Relaxed structures: amorphous SiO2/HfO2 with an oxide layer of 50% La and 50% Tc

Each slab has the added oxide between SiO2 below and HfO2 above. Learned potentials melted, quenched and relaxed it. DFT then relaxed only its middle, for up to 12 steps.

A slab (Hf24La4O116Si24Tc4), relaxed in r2SCAN:
172
Lattice="10.5 0 0 0 10.5 0 0 0 32" pbc="T T F"
O 8.882 0.385 5.486
O 0.942 1.291 5.58
O 3.593 0.827 5.713
O 0.524 9.231 5.709
O 6.196 0.616 5.799
O 0.556 6.672 5.941
Si 10.387 0.167 6.066
O 2.601 3.229 6.221
Si 7.65 1.052 6.332
Si 2.325 1.642 6.322
O 7.774 2.646 6.279
O 9.667 4.363 6.437
O 2.803 8.039 6.445
O 5.389 7.23 6.628
Si 1.197 8.036 6.561
Si 4.857 0.524 6.697
O 7.023 5.058 6.702
O 4.294 5.002 7.033
Si 0.125 5.529 7.007
Si 8.195 3.984 7.058
Si 5.708 5.776 7.29
Si 4.173 8.086 7.306
Si 2.924 4.26 7.437
O 4.696 9.592 7.398
O 10.269 0.291 7.676
O 1.544 5.079 7.667
O 7.701 0.554 7.884
O 2.305 1.253 7.925
O 4.858 1.587 7.955
O 9.619 6.216 8.101
O 0.794 8.129 8.159
O 8.791 8.791 8.581
Si 8.999 10.402 8.586
O 8.339 3.732 8.655
Si 3.509 1.893 8.832
O 3.242 3.494 8.842
O 3.883 7.493 8.8
Si 9.894 7.629 8.837
O 5.988 5.991 8.878
Si 4.892 6.749 9.866
O 9.38 0.35 10.065
Si 7.653 3.741 10.128
O 6.087 3.478 10.198
O 3.702 1.32 10.316
O 10.075 7.38 10.401
O 1.335 0.778 10.498
O 2.383 8.863 10.65
O 3.931 5.88 10.871
O 5.673 7.796 10.851
O 8.186 2.422 11.013
O 8.222 4.955 11.03
Tc 2.58 10.419 11.219
Si 8.932 1.059 11.406
La 5.612 1.869 11.697
O 4.563 10.048 11.697
O 1.539 6.527 11.945
Si 0.069 7.254 11.935
O 7.742 0.138 12.008
Si 3.112 6.326 12.228
Si 5.109 8.584 12.174
O 10.12 1.314 12.499
Si 8.667 4.992 12.605
O 0.159 8.67 12.643
O 1.783 2.977 12.819
O 9.464 6.388 12.775
O 3.902 7.661 12.78
O 2.258 0.057 12.895
O 9.812 3.863 12.899
Si 0.251 2.654 13.249
O 6.273 8.943 13.266
O 4.434 2.97 13.402
O 3.174 5.201 13.408
Si 7.189 10.277 13.523
O 7.443 4.647 13.588
Si 2.997 3.619 13.717
O 6.395 1.122 13.94
La 0.445 9.864 14.452
O 8.461 10.085 14.491
O 0.285 2.196 14.823
La 6.24 3.429 15.051
O 2.635 3.299 15.297
O 5.224 7.237 15.412
O 0.87 5.304 15.607
O 2.199 0.685 15.69
Si 1.584 2.166 15.897
O 1.318 7.954 16.266
O 7.666 2.196 16.366
Hf 8.275 0.254 16.49
O 6.93 9.231 16.588
O 10.132 10.314 16.657
Tc 5.57 8.079 16.816
Tc 0.798 6.384 16.888
O 4.306 9.284 16.883
O 9.689 6.453 17.341
O 5.976 4.029 17.423
O 1.153 2.288 17.453
O 6.665 6.833 17.639
La 1.973 10.064 17.758
O 1.809 5.794 18.226
O 4.463 7.326 18.274
O 7.991 0.761 18.395
Hf 7.411 2.823 18.372
O 9.21 3.379 18.662
Hf 5.595 5.497 18.785
O 0.273 8.469 18.876
Hf 0.198 2.269 19.366
O 3.309 9.799 19.639
O 1.279 0.626 19.724
O 4.231 3.987 19.714
O 7.044 4.708 19.835
O 6.306 1.861 19.939
O 6.215 9.116 19.875
Hf 7.472 0.082 20.235
Hf 2.635 5.284 20.228
Hf 4.487 8.346 20.211
O 1.441 3.532 20.295
O 4.387 6.31 20.433
O 9.454 6.661 20.485
Tc 10.496 8.04 20.503
O 9.294 1.298 20.66
O 1.519 7.07 20.689
O 9.048 9.22 20.78
Hf 5.209 2.993 21.152
Hf 2.395 0.057 21.417
Hf 8.241 5.151 21.628
O 3.736 1.661 21.724
O 0.706 9.27 21.808
O 10.066 4.417 21.943
O 3.557 8.894 21.919
O 7.053 3.53 22.107
O 2.703 4.874 22.129
O 7.383 0.217 22.189
O 7.396 6.793 22.224
O 0.859 1.433 22.288
Hf 9.599 0.203 22.398
Hf 1.138 3.416 22.382
O 4.907 3.451 23.236
O 5.007 6.935 23.323
O 5.032 10.438 23.427
O 8.692 1.611 23.719
O 8.653 9.056 23.704
O 8.403 5.074 23.796
O 2.581 10.491 23.828
O 2.488 3.286 23.932
Hf 3.939 5.32 23.871
Hf 4.055 8.665 23.918
Hf 4.064 1.617 23.951
O 2.621 6.955 23.959
Hf 6.947 3.448 24.158
Hf 6.946 6.952 24.158
Hf 6.947 10.449 24.161
O 6.057 1.699 24.783
O 0.032 3.439 24.814
O 6.058 5.199 24.776
O 0.031 6.945 24.817
O 6.056 8.699 24.785
O 0.031 10.443 24.826
Hf 9.469 1.697 25.531
Hf 9.47 5.197 25.518
Hf 9.469 8.697 25.526
O 3.109 1.695 25.704
O 3.111 5.199 25.703
O 3.113 8.697 25.714
Hf 1.783 3.444 25.751
Hf 1.784 6.946 25.753
Hf 1.784 10.443 25.756
O 8.255 3.447 25.877
O 8.253 6.941 25.873
O 8.252 10.443 25.884
O 0.743 1.697 26.6
O 0.744 5.192 26.591
O 0.742 8.692 26.598

A slab (Hf24La4O116Si24Tc4), relaxed in r2SCAN:
172
Lattice="10.5 0 0 0 10.5 0 0 0 31" pbc="T T F"
O 8.595 2.858 5.237
O 0.786 3.398 5.413
O 10.207 0.818 5.501
O 5.875 2.416 5.558
O 2.65 5.409 5.575
O 3.262 2.797 5.711
Si 10.053 2.413 5.839
O 3.583 8.041 5.785
O 1.741 9.798 5.777
O 4.184 0.282 5.997
Si 7.246 3.088 6.138
Si 2.167 3.931 6.116
Si 4.482 1.883 6.242
O 9.866 8.601 6.195
O 5.073 6.066 6.349
Si 0.245 10.005 6.311
O 7.181 4.684 6.42
Si 3.532 6.531 6.389
O 7.477 7.368 6.387
Si 3.209 9.513 6.372
Si 6.567 6.095 6.923
Si 8.673 8.107 7.219
O 10.048 2.59 7.449
O 7.49 2.323 7.547
O 4.572 2.184 7.831
O 2.063 4.099 7.751
O 2.935 6.519 7.909
O 0.291 10.341 7.901
O 3.147 9.309 7.975
O 8.343 9.506 8.014
Si 8.811 2.454 8.469
O 6.499 6.269 8.544
O 8.938 7.068 8.488
Si 2.335 5.307 8.821
Si 9.527 10.202 8.911
Si 4.772 1.649 9.34
O 9.015 1.152 9.386
O 8.854 3.759 9.386
Si 3.487 9.346 9.522
O 4.534 0.07 9.61
O 0.961 5.675 9.593
Si 7.663 6.819 9.562
O 6.264 1.996 9.866
O 3.415 5.034 10.028
O 2.025 9.402 10.214
O 9.927 9.433 10.246
O 4.219 8.142 10.309
O 3.697 2.289 10.374
O 7.426 8.194 10.383
O 7.729 5.644 10.683
Si 8.548 4.26 10.885
Si 0.724 8.969 11.052
Si 0.617 5.824 11.182
Si 6.829 1.715 11.377
O 0.44 7.426 11.444
O 7.367 0.193 11.485
O 9.916 4.811 11.584
O 7.842 2.997 11.66
Si 3.401 5.166 11.666
Si 7.342 9.068 11.79
Si 4.454 8.023 11.927
Si 3.977 2.241 11.978
O 1.863 5.397 12.097
O 4.284 6.426 12.209
O 5.499 1.796 12.317
O 3.834 3.795 12.422
O 5.876 8.617 12.368
O 0.92 9.827 12.436
O 2.987 1.139 12.673
O 3.353 8.936 12.725
O 8.48 8.775 12.87
Si 2.403 10.186 13.154
O 8.187 1.662 14.35
La 10.019 9.028 14.491
O 0.612 6.707 14.658
O 1.932 10.204 14.678
O 5.704 2.861 14.858
O 8.127 4.346 14.936
O 2.95 3.111 15.168
Tc 8.608 2.834 15.497
O 5.335 8.475 15.557
O 10.333 2.881 15.652
Tc 4.423 2.75 15.928
O 9.889 0.153 16.1
Tc 0.926 6.45 16.343
O 8.042 8.418 16.327
O 2.548 5.673 16.362
La 1.458 1.197 16.479
O 4.223 1.162 16.527
O 0.527 8.073 16.843
O 10.227 5.411 16.868
Tc 6.383 8.431 16.857
O 7.835 2.525 17.067
O 4.658 3.829 17.339
O 6.06 7.045 17.835
O 6.23 9.868 17.811
O 1.726 3.311 18.125
La 9.208 10.101 18.14
Hf 2.965 4.862 18.334
O 1.028 0.068 18.358
O 1.685 6.347 18.508
La 6.537 3.112 19.225
O 7.662 1.04 19.596
O 4.656 5.377 19.62
O 7.441 5.19 19.751
O 7.545 8.517 19.785
O 5.008 1.3 19.867
O 10.114 1.504 19.878
O 10.179 8.591 19.948
Hf 0.759 3.223 19.986
O 10.236 5.056 19.992
O 4.986 8.518 19.995
Hf 6.307 6.824 20.126
O 2.173 8.615 20.056
Hf 6.256 10.171 20.238
O 2.356 4.462 20.337
Hf 0.974 6.947 20.277
Hf 1.161 10.382 20.381
O 2.119 1.798 20.556
O 7.757 3.181 21.329
Hf 8.794 4.997 21.394
Hf 3.839 1.429 21.492
Hf 8.817 1.47 21.452
Hf 3.818 5.126 21.506
Hf 3.617 8.504 21.474
Hf 8.834 8.494 21.501
O 2.501 6.729 21.634
O 7.694 6.785 21.668
O 7.694 10.222 21.749
O 2.622 10.258 21.816
O 10.283 3.237 21.906
O 4.69 3.292 21.886
O 5.082 6.732 21.892
O 10.213 6.815 21.941
O 10.268 10.289 21.931
O 5.081 10.245 21.953
O 3.843 1.513 23.604
O 9.094 1.519 23.598
O 3.84 5.016 23.602
O 9.088 5.018 23.599
O 3.842 8.517 23.605
O 9.091 8.51 23.602
O 1.119 1.512 23.8
O 6.371 1.513 23.791
O 1.117 5.013 23.805
O 6.367 5.013 23.792
O 1.119 8.507 23.803
O 6.369 8.514 23.793
Hf 0.004 3.262 24.086
Hf 5.253 3.262 24.083
Hf 0.003 6.76 24.092
Hf 5.253 6.763 24.082
Hf 0.006 10.26 24.085
Hf 5.252 10.263 24.086
Hf 2.59 1.51 25.19
Hf 7.84 1.513 25.182
Hf 2.591 5.011 25.191
Hf 7.837 5.012 25.183
Hf 2.59 8.509 25.192
Hf 7.838 8.512 25.184
O 1.442 3.261 25.616
O 3.883 3.262 25.556
O 6.69 3.263 25.609
O 9.131 3.265 25.555
O 1.444 6.76 25.623
O 3.886 6.763 25.559
O 6.691 6.763 25.608
O 9.132 6.762 25.563
O 1.442 10.259 25.615
O 3.884 10.265 25.562
O 6.691 10.263 25.61
O 9.132 10.266 25.552

A slab (Hf24La4O116Si24Tc4), relaxed in r2SCAN:
172
Lattice="10.5 0 0 0 10.5 0 0 0 31" pbc="T T F"
O 2.804 2.815 5.296
O 8.186 3.61 5.277
O 5.684 2.677 5.444
O 4.209 0.537 5.507
O 9.304 6.249 5.534
O 0.268 4.088 5.617
O 7.726 0.898 5.661
O 0.856 7.983 5.719
Si 4.201 2.12 5.869
O 6.186 9.282 5.94
Si 7.235 2.443 5.952
Si 9.264 4.665 5.951
O 3.549 8.567 6.027
O 8.827 8.846 5.96
Si 1.425 3.113 6.188
Si 9.853 7.605 6.27
Si 4.667 9.713 6.328
Si 7.643 9.903 6.353
O 0.707 1.694 6.582
Si 2.077 8.446 6.702
O 1.689 9.894 7.307
O 4.124 2.274 7.475
O 8.797 4.752 7.505
O 7.365 2.613 7.574
O 1.978 3.761 7.573
Si 0.971 0.713 7.864
O 2.145 7.383 7.935
O 10.065 7.369 7.896
O 4.688 10.034 7.916
O 7.71 10.076 7.964
Si 2.926 2.761 8.442
Si 7.881 3.848 8.492
O 10.11 0.345 8.627
O 1.993 1.491 8.872
Si 0.854 7.152 8.9
Si 8.618 0.064 9.235
O 6.625 4.601 9.19
Si 4.85 9.836 9.492
O 3.626 3.513 9.624
O 8.982 3.469 9.615
O 0.882 5.724 9.717
O 7.892 1.302 10.006
O 5.972 8.726 9.95
O 0.789 8.261 10.095
O 5.118 0.763 10.212
O 3.476 9.293 10.201
O 8.78 9.548 10.487
Si 8.354 2.609 10.841
Si 6.419 4.873 10.791
O 6.793 6.416 11.067
Si 3.711 3.744 11.2
Si 1.07 5.299 11.292
Si 6.145 7.87 11.343
O 4.921 4.782 11.37
O 7.291 3.683 11.495
O 2.3 4.339 11.632
Si 0.873 8.113 11.701
Si 5.002 1.126 11.812
Si 3.6 9.098 11.814
O 9.447 2.237 11.969
O 3.984 2.381 11.983
O 10.293 4.631 11.999
O 4.649 7.864 12.043
O 1.359 6.654 12.111
Si 8.617 9.366 12.109
O 7.219 8.585 12.315
O 10.015 8.522 12.449
O 2.051 9.055 12.354
O 6.417 1.332 12.456
O 4.193 10.402 12.543
Si 10.057 3.379 13.009
O 8.76 0.005 13.221
O 0.781 2.71 13.82
La 0.56 0.309 13.971
O 8.958 3.647 14.143
La 7.454 1.806 14.389
O 6.572 5.207 14.685
O 5.034 2.519 14.976
O 6.67 7.923 15.245
O 9.419 1.172 15.706
O 0.93 7.274 15.677
O 6.309 0.073 15.819
O 9.158 5.779 15.756
O 1.1 10.24 15.927
Tc 7.586 5.168 16.033
La 10.489 3.394 16.221
O 2.527 2.797 16.253
Tc 4.238 2.87 16.46
O 7.818 3.513 16.549
Tc 6.825 9.071 16.454
O 4.687 4.453 16.916
O 8.496 9.231 16.875
Hf 10.197 0.095 17.254
Tc 1.336 7.13 17.3
O 3.008 7.122 17.27
O 6.939 6.061 17.36
O 4.842 1.774 17.619
O 0.661 5.523 17.713
O 5.846 8.643 17.812
O 0.253 1.88 17.879
O 0.509 8.644 17.899
La 5.479 5.272 19.303
O 9.455 10.433 19.399
O 6.823 3.344 19.506
O 6.716 0.198 19.579
O 4.181 3.413 19.644
O 1.602 7.097 19.564
O 1.404 0.123 19.74
O 4.169 0.162 19.72
O 1.53 3.677 19.677
O 9.543 3.707 19.682
O 9.563 7.092 19.744
O 4.392 7.34 19.68
Hf 5.392 9.083 19.936
Hf 5.545 1.855 20.031
Hf 0.396 1.984 19.964
Hf 0.358 5.355 20.034
Hf 0.374 8.829 20.067
O 7.142 5.496 20.949
Hf 8.179 0.114 21.048
O 7.073 8.65 20.985
Hf 8.11 3.608 21.085
Hf 2.842 0.159 21.243
Hf 2.952 3.66 21.21
Hf 3.034 7.091 21.195
Hf 8.3 7.061 21.274
O 7.033 1.826 21.484
O 9.539 1.779 21.506
O 1.792 1.922 21.469
O 1.78 5.431 21.46
O 1.828 8.811 21.466
O 4.285 5.37 21.598
O 4.319 1.86 21.692
O 9.594 5.345 21.694
O 4.349 8.943 21.684
O 9.56 8.944 21.652
O 3.169 0.127 23.321
O 8.42 0.12 23.321
O 3.165 3.616 23.317
O 8.416 3.624 23.32
O 3.171 7.121 23.316
O 8.419 7.12 23.322
O 0.446 0.12 23.519
O 5.698 0.121 23.512
O 0.444 3.621 23.517
O 5.694 3.619 23.514
O 0.446 7.119 23.511
O 5.697 7.122 23.518
Hf 4.579 1.869 23.805
Hf 9.832 1.87 23.805
Hf 4.583 5.37 23.8
Hf 9.83 5.37 23.805
Hf 4.584 8.872 23.802
Hf 9.832 8.869 23.805
Hf 1.918 0.12 24.906
Hf 7.167 0.12 24.904
Hf 1.917 3.619 24.904
Hf 7.165 3.619 24.905
Hf 1.918 7.119 24.9
Hf 7.169 7.119 24.908
O 0.769 1.871 25.332
O 3.211 1.872 25.28
O 6.018 1.869 25.331
O 8.459 1.872 25.276
O 0.771 5.373 25.33
O 3.212 5.369 25.27
O 6.02 5.37 25.329
O 8.462 5.372 25.28
O 0.771 8.867 25.331
O 3.212 8.872 25.272
O 6.021 8.874 25.333
O 8.462 8.87 25.278

A slab (Hf24La4O116Si24Tc4), relaxed in r2SCAN:
172
Lattice="10.5 0 0 0 10.5 0 0 0 31" pbc="T T F"
O 7.322 1.73 5.353
O 6.641 9.567 5.432
O 9.236 10.458 5.461
O 7.495 7.1 5.619
O 0.609 8.67 5.577
O 7.77 4.581 5.67
O 1.306 0.767 5.821
Si 7.697 0.242 5.905
O 10.034 6.24 5.884
O 4.83 7.526 6.02
O 2.22 6.694 6.078
Si 0.179 10.134 6.116
Si 6.352 8.117 6.164
O 3.028 2.708 6.291
Si 7.357 3.101 6.259
Si 8.454 5.959 6.261
O 4.219 4.967 6.381
Si 0.727 7.261 6.378
Si 3.73 6.478 6.645
O 5.844 3.1 6.876
Si 1.938 1.7 6.993
Si 4.263 3.494 7.047
O 8.655 2.882 7.188
O 7.672 0.173 7.539
O 6.643 8.289 7.747
O 0.143 10.117 7.746
O 0.671 2.4 7.794
O 8.443 6.073 7.894
O 0.541 7.594 7.979
O 2.887 0.908 8.08
O 3.634 6.554 8.242
Si 9.725 2.888 8.375
Si 7.491 9.409 8.548
O 3.903 3.24 8.64
Si 0.024 8.908 8.827
O 10.012 4.357 9.01
O 8.918 8.793 8.963
Si 9.445 5.831 9.106
Si 3.669 1.77 9.302
O 5.159 1.212 9.618
O 9.383 2.013 9.692
Si 3.312 6.328 9.826
O 6.801 9.755 9.936
O 2.049 5.351 10.142
O 0.749 9.221 10.165
O 9.526 6.691 10.36
O 2.888 7.782 10.355
O 4.658 5.877 10.629
Si 5.667 0.08 10.662
O 2.946 1.938 10.762
O 4.341 9.778 10.986
Si 10.011 2.178 11.221
O 0.514 3.434 11.209
O 0.473 0.896 11.6
Si 1.381 4.77 11.556
Si 3.407 8.63 11.618
Si 0.662 9.791 11.68
O 6.861 6.969 11.792
Si 5.367 6.48 11.99
O 6.326 0.519 12.084
O 8.854 2.231 12.296
Si 3.11 2.59 12.26
O 2.727 4.135 12.289
O 2.117 9.364 12.284
O 0.551 5.769 12.449
O 4.303 7.64 12.528
O 9.887 9.242 12.484
La 9.032 7.064 12.686
O 4.596 2.289 12.813
O 5.357 5.336 13.187
Si 5.404 0.994 13.351
O 2.233 1.897 13.511
O 4.522 10.231 13.814
La 8.756 0.562 13.883
O 6.435 1.377 14.519
Si 6.134 5.4 14.591
O 7.248 6.559 14.668
O 0.138 7.167 14.717
O 2.676 8.569 14.744
O 10.464 2.905 14.787
O 8.42 8.933 14.839
O 0.607 0.352 15.027
Tc 1.291 1.91 15.108
O 6.845 4.088 15.099
O 2.523 4.14 15.166
Tc 3.874 9.435 15.497
O 5.48 8.649 15.634
O 3.431 0.604 15.843
O 4.929 5.729 15.783
Hf 7.342 8.019 16.078
O 8.559 1.279 16.19
Hf 6.836 2.433 16.25
O 2.31 6.562 16.34
Tc 0.606 6.766 16.279
Tc 3.662 4.559 16.359
O 4.647 3.116 16.521
O 1.734 2.153 16.745
O 10.304 5.266 16.705
O 3.511 8.981 17.236
O 0.102 8.069 17.282
O 8.116 6.762 17.546
O 6.229 0.966 17.55
O 7.848 9.271 17.686
O 7.542 3.218 17.83
O 2.97 4.722 17.88
Hf 8.236 0.629 18.068
La 3.71 1.039 18.254
Hf 8.724 4.882 18.254
O 9.914 3.374 18.984
O 5.123 6.824 18.951
Hf 8.977 8.115 19.017
O 9.837 10.046 19.073
O 4.657 2.982 19.19
Hf 3.751 8.254 19.232
O 5.031 9.89 19.194
O 9.959 6.339 19.265
O 2.264 7.095 19.695
O 2.363 9.823 19.688
O 7.477 5.213 19.851
O 7.516 0.807 20.012
O 2.18 1.967 20.142
La 6.743 2.999 20.316
O 7.422 8.236 20.328
Hf 0.507 3.086 20.597
Hf 6.107 6.527 20.577
Hf 0.684 10.11 20.599
O 2.042 4.554 20.685
Hf 0.842 6.324 20.726
Hf 6.159 10.013 20.732
Hf 3.57 3.254 20.756
O 10.395 8.284 21.062
O 4.977 1.329 21.241
O 10.223 1.31 21.23
O 4.992 4.787 21.219
O 4.869 8.249 21.182
O 10.082 4.75 21.321
O 6.196 3.04 22.849
O 6.197 6.536 22.847
O 6.198 10.037 22.849
O 0.948 3.035 22.856
O 0.95 6.54 22.854
O 0.949 10.037 22.859
O 3.667 3.038 23.041
O 8.922 3.039 23.048
O 3.671 6.538 23.048
O 8.92 6.541 23.043
O 3.671 10.04 23.041
O 8.923 10.038 23.049
Hf 4.787 1.29 23.328
Hf 10.039 1.289 23.34
Hf 4.784 4.787 23.33
Hf 10.035 4.791 23.334
Hf 4.787 8.29 23.328
Hf 10.039 8.288 23.339
Hf 2.201 3.036 24.438
Hf 7.448 3.038 24.435
Hf 2.201 6.538 24.439
Hf 7.448 6.537 24.433
Hf 2.205 10.037 24.44
Hf 7.451 10.036 24.435
O 0.906 1.289 24.816
O 6.155 1.29 24.802
O 0.903 4.792 24.807
O 6.15 4.788 24.805
O 0.909 8.287 24.814
O 6.155 8.289 24.803
O 3.35 1.288 24.857
O 8.595 1.288 24.861
O 3.345 4.784 24.859
O 8.593 4.79 24.858
O 3.351 8.291 24.858
O 8.597 8.286 24.862

A slab (Hf24La4O116Si24Tc4), relaxed in r2SCAN:
172
Lattice="10.5 0 0 0 10.5 0 0 0 31" pbc="T T F"
O 2.17 0.05 5.332
O 9.89 1.242 5.292
O 4.675 0.869 5.358
O 7.197 1.579 5.535
O 4.207 8.718 5.694
O 5.341 3.475 5.813
Si 0.76 0.581 5.985
Si 3.661 10.243 5.962
Si 5.706 1.906 6.077
O 4.379 6.017 6.072
O 2.787 3.875 6.174
Si 8.631 1.666 6.285
Si 4.265 4.461 6.527
Si 4.683 7.5 6.684
O 0.191 9.733 6.692
O 0.354 4.46 6.843
O 1.183 1.843 6.91
O 8.65 3.185 6.874
O 6.298 7.531 6.946
Si 1.56 3.396 7.122
O 8.454 5.859 7.249
O 8.646 0.603 7.527
Si 9.352 4.511 7.478
O 3.704 10.429 7.587
O 5.608 1.663 7.695
Si 7.62 7.162 7.833
O 8.622 8.437 7.83
Si 9.533 9.768 7.834
O 3.813 7.754 8.04
O 4.452 4.374 8.151
Si 4.726 0.668 8.618
O 2.054 3.38 8.667
O 9.582 4.357 9.074
Si 3.253 4.296 9.243
O 10.336 9.973 9.242
O 2.602 5.762 9.313
O 7.005 6.883 9.253
O 5.7 10.041 9.323
Si 3.462 7.13 9.477
O 3.9 1.362 9.799
O 10.303 6.677 10.082
O 2.283 8.042 10.161
O 4.78 6.841 10.318
Si 9.355 5.368 10.37
O 3.805 3.893 10.7
Si 6.417 6.714 10.806
Si 0.344 10.22 10.753
Si 0.968 7.46 10.921
Si 5.928 9.722 10.906
O 1.831 0.317 10.977
O 7.905 5.702 11.023
Si 3.388 0.706 11.201
O 6.6 8.316 11.343
O 7.034 0.337 11.406
O 9.754 0.743 11.424
O 0.271 8.797 11.541
O 4.45 10.019 11.578
O 9.99 4.651 11.726
O 1.47 6.424 12.071
Si 8.374 0.642 12.211
Si 3.281 3.451 12.162
O 5.913 5.949 12.24
O 3.514 1.861 12.336
O 1.711 3.713 12.317
Si 0.845 5.028 12.58
O 6.221 3.415 13.026
O 8.14 1.895 13.187
O 3.926 4.411 13.302
Si 5.476 4.887 13.328
O 8.624 9.884 13.29
O 8.424 7.073 13.521
La 8.527 4.59 13.899
Si 6.721 2.198 14.035
O 0.303 5.181 14.075
Tc 8.138 8.534 14.32
O 5.859 0.961 14.485
O 6.024 5.338 14.769
O 6.537 8.614 14.845
O 1.404 9.967 15.139
O 9.913 2.814 15.347
O 7.265 3.017 15.322
O 1.336 7.112 15.714
O 9.088 8.567 15.726
O 9.264 5.706 15.962
O 1.73 4.414 16.077
Tc 0.607 5.668 16.174
O 3.648 8.821 16.412
Tc 2.24 9.804 16.587
La 5.599 0.128 16.693
O 8.377 0.8 16.72
Tc 9.284 2.263 16.848
La 5.748 4.155 16.827
O 2.981 0.808 16.967
O 8.386 3.49 17.596
La 8.208 7.282 17.832
O 1.149 9.229 17.837
O 0.168 2.015 17.881
O 5.817 2.058 17.896
O 0.444 5.818 17.924
O 6.452 5.814 18.035
O 6.637 9.133 18.103
O 1.898 3.859 19.74
O 4.619 3.953 19.706
O 9.789 7.496 19.676
O 4.938 0.3 19.82
O 9.974 0.305 19.819
O 2.013 0.411 19.777
O 4.666 7.345 19.843
Hf 5.834 2.269 19.908
O 7.099 3.893 19.862
O 9.919 3.883 19.898
O 1.854 7.348 19.85
O 7.204 7.293 19.935
Hf 5.909 8.955 20.018
Hf 0.772 2.119 20.07
Hf 0.772 5.573 20.084
Hf 0.846 9.157 20.051
Hf 6.019 5.607 20.151
O 7.506 1.821 21.041
O 7.501 9.305 21.244
Hf 3.417 0.375 21.299
Hf 8.55 3.797 21.29
Hf 3.313 3.872 21.305
Hf 3.307 7.356 21.345
Hf 8.785 0.33 21.389
Hf 8.656 7.365 21.366
O 2.246 9.158 21.542
O 2.223 2.12 21.556
O 2.21 5.582 21.574
O 7.52 5.582 21.617
O 4.748 2.163 21.711
O 10.036 5.728 21.738
O 10.015 2.106 21.779
O 4.737 5.596 21.795
O 4.741 9.095 21.798
O 10.058 9.057 21.79
O 8.864 0.368 23.448
O 8.874 3.857 23.45
O 3.614 0.371 23.455
O 3.623 3.864 23.454
O 3.616 7.373 23.458
O 8.867 7.367 23.45
O 0.892 0.368 23.649
O 0.901 3.865 23.642
O 6.15 3.866 23.642
O 0.894 7.367 23.649
O 6.141 0.366 23.65
O 6.142 7.368 23.651
Hf 5.029 2.117 23.937
Hf 10.279 2.117 23.934
Hf 5.034 5.615 23.938
Hf 10.285 5.613 23.933
Hf 5.027 9.119 23.943
Hf 10.279 9.118 23.935
Hf 2.362 0.368 25.039
Hf 7.615 0.366 25.035
Hf 2.366 3.865 25.036
Hf 7.618 3.862 25.033
Hf 2.365 7.367 25.039
Hf 7.617 7.365 25.035
O 3.657 2.118 25.411
O 8.908 2.112 25.408
O 3.661 5.616 25.407
O 8.912 5.612 25.401
O 3.656 9.123 25.415
O 8.908 9.117 25.405
O 1.215 2.121 25.464
O 6.467 2.119 25.463
O 1.221 5.615 25.462
O 6.473 5.613 25.463
O 1.215 9.118 25.462
O 6.468 9.116 25.465
